Relaxed surfaces of GaAs (P63mc)

Miller indices refer to the conventional cell with roughly a = 4.0 Å, c = 6.7 Å. A slab's termination, or an adsorbate's site, needn't be the most stable one. Unless it was free, the lattice is the bulk crystal's, which may come from another functional.

A (10-10) slab with NH3 added as an adsorbate (12 As, 12 Ga, 3 H and 1 N atoms), relaxed in r2SCAN with the first 12 atoms held:
28
Lattice="3.9941 6.5866 0 -3.9941 6.5866 0 0 0 22.011" pbc="T T F"
As -1.997 9.112 5.468
As 1.997 9.112 5.468
Ga -1.997 6.886 6.235
Ga 1.997 6.886 6.235
Ga 0 3.136 6.77
Ga 0 9.723 6.77
As 0 5.662 6.87
As 0 12.249 6.87
As 0 2.407 9.141
As 0 8.994 9.141
Ga 0 6.524 9.222
Ga 0 13.111 9.222
Ga -1.998 9.819 10.281
Ga 1.998 9.82 10.282
As -1.993 5.699 10.372
As 1.993 5.698 10.371
As -2.01 8.963 12.614
As 2.01 8.962 12.615
Ga -1.955 6.445 12.736
Ga 1.952 6.444 12.734
Ga 0 10.139 13.251
Ga 0 3.479 13.547
As -0.002 12.384 13.984
As -0.001 5.826 14.071
H -0.016 1.513 15.341
N 0 2.531 15.445
H -0.813 2.813 15.982
H 0.83 2.786 15.971

A (11-20) slab (10 As and 10 Ga atoms), relaxed in r2SCAN:
20
Lattice="6.5866 0 0 0 6.918 0 0 0 21.9283" pbc="T T F"
As 5.754 2.194 6.775
As 2.461 4.724 6.775
Ga 3.495 2.663 7.428
Ga 0.201 4.255 7.428
Ga 6.508 1.205 8.899
Ga 3.215 5.713 8.899
As 2.399 1.126 8.955
As 5.692 5.792 8.955
Ga 3.227 2.294 10.964
As 5.703 2.297 10.964
As 2.409 4.621 10.964
Ga 6.52 4.624 10.964
As 2.399 1.126 12.974
Ga 6.508 1.205 13.029
Ga 3.215 5.713 13.029
As 5.692 5.792 12.974
Ga 3.495 2.663 14.5
Ga 0.201 4.255 14.5
As 5.754 2.194 15.153
As 2.461 4.724 15.153

A (11-20) slab with NH3 added as an adsorbate (10 As, 10 Ga, 3 H and 1 N atoms), relaxed in r2SCAN with the first 12 atoms held:
24
Lattice="6.5866 0 0 0 6.918 0 0 0 21.9283" pbc="T T F"
As 5.754 2.194 5.525
As 2.461 4.724 5.525
Ga 3.495 2.663 6.178
Ga 0.201 4.255 6.178
Ga 6.508 1.205 7.649
Ga 3.215 5.713 7.649
As 2.399 1.126 7.705
As 5.692 5.792 7.705
Ga 3.227 2.294 9.714
As 5.703 2.297 9.714
As 2.409 4.621 9.714
Ga 6.52 4.624 9.714
As 2.417 1.137 11.7
As 5.683 5.787 11.73
Ga 6.528 1.198 11.77
Ga 3.202 5.717 11.769
Ga 0.192 4.249 13.246
Ga 3.381 2.48 13.508
As 5.774 2.183 13.916
As 2.458 4.712 13.878
H 2.661 0.367 14.947
N 2.544 1.37 15.1
H 1.539 1.553 15.137
H 2.95 1.604 16
